Relaxed structures from a DFT study of interstitial F in amorphous In-Ga-Zn oxide (In:Ga:Zn = 2:1:3)

They can include metastable forms and reference structures, such as a clean host or a free molecule. Learned potentials proposed many of the starting structures, and made any amorphous part.

A periodic cell (FGa12In24O90Zn36, charge -1), relaxed in r2SCAN:
163
Lattice="12.6329 0 0 0 12.6329 0 0 0 12.6329" pbc="T T T"
O 8.421 6.199 0.026
Ga 8.955 4.466 0.093
Zn 8.512 9.355 0.071
In 6.414 12.033 0.066
Zn 4.173 5.696 0.397
Zn 10.882 7.017 0.378
In 1.809 8.405 0.384
Zn 11.457 9.857 0.396
Zn 1.485 1.717 0.516
O 3.428 2.037 0.454
Ga 0.669 5.072 0.536
O 1.613 10.775 0.639
O 8.407 11.21 0.616
Zn 10.838 0.527 0.734
O 2.221 6.125 0.836
O 5.428 7.076 0.802
O 12.164 1.9 0.851
O 5.621 10.27 1.024
O 12.463 8.339 1.165
O 6.303 1.094 1.306
Zn 3.582 10.811 1.256
O 4.926 4.174 1.543
O 11.183 11.409 1.581
O 9.606 3.778 1.674
In 7.969 2.374 1.917
O 8.003 8.678 1.887
O 9.418 0.854 2.096
O 2.971 8.958 2.058
Zn 0.53 11.619 2.123
O 0.217 4.401 2.217
O 10.394 6.42 2.243
In 8.235 6.652 2.213
Ga 9.238 11.606 2.207
Zn 3.69 2.741 2.269
Zn 4.602 7.961 2.296
O 1.441 0.742 2.389
Ga 6.727 9.847 2.468
Zn 0.326 2.379 2.786
Zn 2.243 5.69 2.821
O 7.213 4.991 2.898
Zn 11.812 7.68 2.893
O 3.993 11.623 3.026
Zn 5.753 0.158 3.106
O 7.307 11.472 3.125
Ga 5.361 4.957 3.196
In 10.947 4.52 3.27
O 4.213 6.405 3.339
O 2.998 4.069 3.498
Zn 1.64 8.947 3.519
O 4.598 1.645 3.598
O 1.025 7.069 3.574
O 5.568 9.062 3.699
O 0.779 10.619 3.751
In 2.823 0.572 4.044
O 7.812 2.195 3.966
O 11.443 2.342 4.034
O 9.813 11.562 3.968
In 9.728 1.218 4.245
O 11.002 8.72 4.194
F 8.018 7.178 4.353
O 1.578 2.245 4.663
In 4.113 10.356 4.708
In 11.576 10.639 4.759
O 5.594 4.34 4.936
O 9.629 4.454 4.901
In 7.677 4.11 5.016
O 12.103 5.174 5.079
Zn 3.813 7.018 5.112
O 2.808 8.73 5.179
Ga 2.691 3.687 5.326
Ga 0.781 6.358 5.289
Zn 9.514 8.366 5.289
In 7.918 11.479 5.25
Zn 5.681 1.967 5.375
Zn 6.511 8.422 5.384
O 6.031 12.527 5.371
O 2.513 5.664 5.717
O 8.015 9.503 5.676
O 3.155 11.99 5.757
In 0.028 1.817 5.907
O 12.243 12.416 5.858
O 9.181 0.326 6.038
O 3.96 2.549 6.102
O 5.322 7.206 6.29
O 5.115 9.911 6.514
In 10.653 5.017 6.646
O 0.508 7.585 6.606
O 7.143 2.563 6.68
Zn 5.534 5.308 6.656
O 10.848 10.125 6.665
O 10.034 7.092 6.771
Zn 1.411 11.905 6.759
Ga 2 8.637 6.894
O 11.598 3.086 7.037
O 7.485 5.434 6.968
In 5.068 11.864 7.196
O 1.876 3.804 7.291
Zn 11.454 8.406 7.318
Zn 10.894 11.945 7.358
Zn 8.151 0.974 7.547
O 1.398 10.186 7.509
O 1.429 1.037 7.583
Zn 8.382 7.057 7.785
In 3.211 2.192 7.947
Zn 2.719 5.547 7.853
O 3.057 7.691 8.097
In 5.094 8.377 8.121
O 4.558 4.652 8.23
O 6.98 12.07 8.158
O 9.536 4.01 8.321
Zn 0.313 3.823 8.388
In 7.465 3.829 8.35
Zn 10.545 2.322 8.497
O 9.868 0.558 8.575
O 7.156 8.326 8.59
O 4.576 0.625 8.668
O 11.864 5.414 8.776
O 12.198 11.911 8.997
O 11.936 8.494 9.233
Zn 0.436 10.134 9.21
O 5.004 10.187 9.328
Zn 0.684 0.874 9.402
O 7.588 2.002 9.436
In 7.291 10.293 9.529
Ga 6.267 0.652 9.632
O 12.187 2.489 9.665
O 9.293 6.902 9.716
Zn 10.167 5.174 9.773
O 2.082 5.665 9.758
O 9.355 10.324 9.812
O 2.648 2.382 9.899
Ga 5.075 5.23 9.9
O 5.004 7.067 10.028
O 6.914 5.007 10.053
In 0.181 6.699 10.1
Zn 10.223 8.649 10.171
O 2.053 10.871 10.223
Zn 3.063 7.493 10.252
In 10.479 11.994 10.27
In 7.455 6.949 10.719
Ga 3.778 10.425 10.681
Zn 2.44 4.056 10.797
O 7.033 12.005 10.772
Zn 8.653 2.137 11.032
O 1.371 8.059 11.041
O 5.429 1.545 11.073
In 3.445 0.937 11.164
O 9.943 3.87 11.255
O 1.302 0.622 11.438
O 4.334 4.498 11.444
O 7.146 8.899 11.374
O 11.918 10.964 11.509
O 10.192 1.045 11.559
In 11.746 2.793 11.648
Ga 1.037 11.444 11.658
O 3.687 8.921 11.759
O 12.051 5.841 12.014
O 4.181 11.752 11.968
O 1.088 3.614 12.121
O 10.192 8.598 12.165
Zn 5.492 8.654 12.347
O 7.627 3.105 12.533
In 5.467 2.891 12.586

A periodic cell (FGa12In24O90Zn36, charge -1), relaxed in HSE06:
163
Lattice="12.6329 0 0 0 12.6329 0 0 0 12.6329" pbc="T T T"
O 8.412 6.18 0.046
Ga 8.96 4.457 0.116
Zn 8.502 9.353 0.068
In 6.409 12.028 0.064
Zn 4.169 5.684 0.407
Zn 10.926 7.041 0.386
In 1.805 8.399 0.383
Zn 11.464 9.865 0.386
Zn 1.489 1.715 0.5
O 3.434 2.063 0.457
Ga 0.662 5.056 0.541
O 1.607 10.779 0.636
O 8.388 11.202 0.629
Zn 10.835 0.509 0.699
O 12.163 1.879 0.812
O 2.211 6.104 0.849
O 5.396 7.084 0.805
O 5.618 10.275 1.013
O 12.469 8.349 1.173
Zn 3.578 10.796 1.249
O 6.306 1.083 1.299
O 4.949 4.171 1.564
O 11.173 11.406 1.578
O 9.597 3.765 1.689
In 7.982 2.34 1.899
O 7.984 8.68 1.881
O 2.953 8.945 2.048
O 9.428 0.845 2.082
Zn 0.527 11.618 2.124
O 0.164 4.373 2.198
O 10.404 6.417 2.239
In 8.274 6.681 2.23
Ga 9.248 11.603 2.198
Zn 3.701 2.767 2.294
Zn 4.592 7.963 2.309
O 1.433 0.756 2.386
Ga 6.72 9.858 2.458
Zn 0.294 2.369 2.773
Zn 2.259 5.708 2.83
O 7.25 5.043 2.903
Zn 11.812 7.68 2.91
O 3.98 11.614 3.027
Zn 5.734 0.157 3.095
O 7.296 11.476 3.126
Ga 5.421 4.998 3.183
In 10.933 4.519 3.273
O 4.22 6.393 3.348
O 2.912 4.052 3.504
Zn 1.642 8.952 3.525
O 4.577 1.633 3.609
O 1.021 7.07 3.588
O 5.56 9.081 3.692
O 0.75 10.613 3.749
O 7.835 2.199 3.938
In 2.81 0.564 4.029
O 11.434 2.326 4.043
O 9.813 11.571 3.958
In 9.727 1.206 4.229
O 10.973 8.736 4.178
F 8.034 7.216 4.358
O 1.584 2.202 4.707
In 4.113 10.368 4.715
In 11.56 10.635 4.755
O 5.62 4.347 4.91
O 9.622 4.457 4.898
In 7.685 4.078 5.015
O 12.079 5.2 5.078
Zn 3.811 7.016 5.123
O 2.816 8.74 5.176
In 7.907 11.492 5.227
Ga 2.676 3.674 5.335
Ga 0.782 6.353 5.297
Zn 9.517 8.392 5.325
Zn 5.66 1.962 5.394
Zn 6.509 8.448 5.38
O 6.027 12.53 5.386
O 2.506 5.661 5.723
O 8.007 9.537 5.672
O 3.145 11.995 5.734
In 0.013 1.801 5.908
O 12.231 12.41 5.858
O 9.156 0.33 6.009
O 3.971 2.591 6.13
O 5.329 7.218 6.287
O 5.095 9.925 6.516
In 10.637 5.016 6.635
Zn 5.558 5.317 6.64
O 0.525 7.585 6.606
O 7.154 2.575 6.671
O 10.857 10.101 6.656
Zn 1.413 11.898 6.74
O 10.033 7.085 6.79
Ga 2.012 8.639 6.892
O 11.603 3.093 7.022
O 7.498 5.423 6.977
In 5.091 11.858 7.205
O 1.877 3.794 7.293
Zn 11.471 8.384 7.33
Zn 10.902 11.922 7.355
Zn 8.151 0.962 7.54
O 1.395 10.181 7.499
O 1.42 1.021 7.593
Zn 8.373 7.052 7.81
In 3.188 2.163 7.938
Zn 2.741 5.529 7.858
O 3.074 7.711 8.095
In 5.103 8.382 8.123
O 4.581 4.695 8.228
O 6.982 12.07 8.174
In 7.478 3.826 8.346
O 9.544 4.009 8.318
Zn 0.306 3.825 8.379
Zn 10.559 2.32 8.486
O 7.155 8.373 8.545
O 4.589 0.626 8.646
O 9.877 0.555 8.55
O 11.872 5.414 8.802
O 12.184 11.894 9.001
Zn 0.44 10.127 9.2
O 11.939 8.481 9.252
O 5.001 10.183 9.332
Zn 0.675 0.853 9.403
O 7.585 2.003 9.43
In 7.288 10.285 9.53
Ga 6.265 0.65 9.634
O 12.19 2.478 9.665
O 9.279 6.9 9.732
Zn 10.17 5.173 9.773
O 2.089 5.664 9.754
O 9.344 10.333 9.835
O 2.694 2.388 9.896
Ga 5.09 5.248 9.9
O 6.925 5.012 10.045
O 5.013 7.078 10.036
In 0.197 6.688 10.111
Zn 3.07 7.499 10.241
Zn 10.219 8.654 10.177
O 2.041 10.849 10.227
In 10.473 11.997 10.255
Ga 3.774 10.436 10.676
Zn 2.456 4.055 10.798
In 7.485 6.91 10.78
O 7.002 11.988 10.774
Zn 8.643 2.151 11.033
O 5.441 1.55 11.081
O 1.382 8.03 11.058
In 3.461 0.96 11.18
O 9.951 3.872 11.276
O 1.333 0.616 11.422
O 4.357 4.505 11.446
O 7.149 8.862 11.367
O 10.178 1.039 11.532
O 11.914 11.011 11.525
In 11.745 2.786 11.634
Ga 1.043 11.447 11.655
O 3.679 8.94 11.757
O 12.065 5.85 12.018
O 4.171 11.766 11.954
O 1.078 3.615 12.107
O 10.192 8.603 12.173
Zn 5.482 8.642 12.33
O 7.624 3.104 12.546
In 5.466 2.896 12.591

A periodic cell (Ga12In24O90Zn36), relaxed in r2SCAN:
162
Lattice="12.6329 0 0 0 12.6329 0 0 0 12.6329" pbc="T T T"
Ga 8.908 4.449 0.043
Zn 8.523 9.393 0.075
In 6.433 12.02 0.084
Zn 11.011 7.068 0.384
In 1.835 8.426 0.402
Zn 11.47 9.878 0.407
O 3.46 2.119 0.5
Zn 4.232 5.709 0.464
Zn 1.497 1.77 0.569
Ga 0.697 5.08 0.558
O 8.45 11.247 0.601
Zn 10.879 0.526 0.736
O 1.63 10.792 0.655
O 12.143 1.949 0.881
O 2.255 6.129 0.857
O 5.469 7.107 0.871
O 5.644 10.274 1.062
O 12.49 8.366 1.187
O 6.288 1.084 1.31
Zn 3.595 10.838 1.274
O 5.132 4.22 1.645
O 11.213 11.42 1.604
O 9.392 3.933 1.751
In 7.972 2.298 1.876
O 8.057 8.734 1.938
In 8.268 6.69 2.016
O 9.456 0.867 2.108
O 2.974 8.989 2.085
Zn 0.565 11.653 2.129
O 0.169 4.436 2.225
O 10.406 6.47 2.213
Ga 9.266 11.613 2.21
Zn 3.775 2.827 2.317
Zn 4.601 7.995 2.339
O 1.438 0.789 2.396
Ga 6.739 9.854 2.524
Zn 0.32 2.427 2.826
Zn 2.233 5.729 2.845
Zn 11.812 7.704 2.917
O 3.98 11.659 3.037
Zn 5.739 0.162 3.127
O 7.325 11.507 3.106
In 10.916 4.568 3.286
Ga 5.416 5.11 3.281
O 7.191 5.648 3.37
O 4.147 6.445 3.374
O 2.934 4.083 3.503
Zn 1.63 8.97 3.535
O 4.606 1.663 3.621
O 1.017 7.1 3.604
O 5.546 9.098 3.737
O 0.844 10.682 3.773
O 7.83 2.298 3.938
O 9.827 11.587 3.977
In 2.818 0.616 4.056
O 11.417 2.393 4.057
O 11.05 8.783 4.205
In 9.713 1.259 4.26
O 1.55 2.256 4.683
In 4.058 10.388 4.708
In 11.623 10.709 4.739
O 5.577 4.304 4.95
O 9.623 4.581 4.923
In 7.688 4.161 5.074
O 12.114 5.19 5.097
Zn 3.785 7.051 5.155
O 2.788 8.759 5.218
In 7.924 11.493 5.215
Ga 2.668 3.704 5.338
Ga 0.784 6.377 5.315
O 6.048 12.542 5.35
Zn 5.665 2.038 5.368
O 7.996 9.444 5.405
Zn 6.372 8.569 5.532
Zn 9.69 8.615 5.505
O 2.511 5.678 5.752
O 3.158 12.019 5.779
In 0.017 1.83 5.939
O 12.23 12.424 5.897
O 9.159 0.336 6.037
O 3.926 2.553 6.109
O 5.296 7.214 6.337
O 5.114 9.928 6.519
O 10.787 10.098 6.637
O 7.148 2.588 6.676
In 10.677 5.055 6.67
Zn 5.511 5.305 6.67
O 0.52 7.58 6.658
O 10.044 7.144 6.803
Zn 1.424 11.923 6.804
Ga 1.996 8.658 6.937
O 7.468 5.463 6.974
O 11.581 3.104 7.052
In 5.079 11.911 7.167
O 1.859 3.817 7.312
Zn 11.514 8.42 7.395
Zn 10.883 11.94 7.372
O 1.332 10.194 7.524
Zn 8.143 0.978 7.558
O 1.42 1.055 7.604
Zn 8.38 7.062 7.798
Zn 2.707 5.551 7.88
In 3.205 2.214 7.97
O 3.05 7.722 8.148
In 5.076 8.391 8.183
O 6.976 12.068 8.156
O 9.534 4.041 8.331
O 4.543 4.655 8.253
Zn 0.301 3.832 8.406
In 7.466 3.84 8.358
Zn 10.529 2.338 8.508
O 4.582 0.648 8.648
O 9.866 0.565 8.58
O 7.156 8.374 8.558
O 11.868 5.44 8.793
O 12.192 11.916 9.005
O 11.939 8.514 9.292
Zn 0.448 10.152 9.275
Zn 0.677 0.886 9.42
O 7.589 1.999 9.42
O 5.007 10.199 9.363
In 7.287 10.327 9.547
Ga 6.244 0.676 9.636
O 12.18 2.497 9.674
O 9.268 6.918 9.72
Zn 10.165 5.199 9.789
O 2.115 5.683 9.797
O 9.354 10.331 9.824
O 2.642 2.396 9.924
Ga 5.072 5.215 9.925
O 6.911 5 10.051
In 0.209 6.71 10.118
O 5.04 7.063 10.057
Zn 10.203 8.648 10.199
O 2.067 10.914 10.249
Zn 3.082 7.504 10.294
In 10.481 11.999 10.282
In 7.403 6.978 10.676
Ga 3.786 10.45 10.715
Zn 2.46 4.068 10.832
O 7.031 12.045 10.782
Zn 8.666 2.093 11.006
O 5.402 1.594 11.053
O 1.383 8.087 11.061
In 3.437 0.97 11.219
O 9.962 3.878 11.263
O 7.15 8.924 11.387
O 1.3 0.659 11.491
O 4.355 4.524 11.504
O 11.932 10.98 11.521
O 10.211 1.046 11.569
In 11.768 2.803 11.657
Ga 1.046 11.478 11.689
O 3.71 8.93 11.78
O 12.095 5.845 12.014
O 4.193 11.775 12.005
O 1.11 3.616 12.152
O 10.197 8.6 12.196
Zn 5.511 8.673 12.391
O 7.634 3.05 12.496
In 5.477 2.902 12.603
O 8.312 6.165 12.586
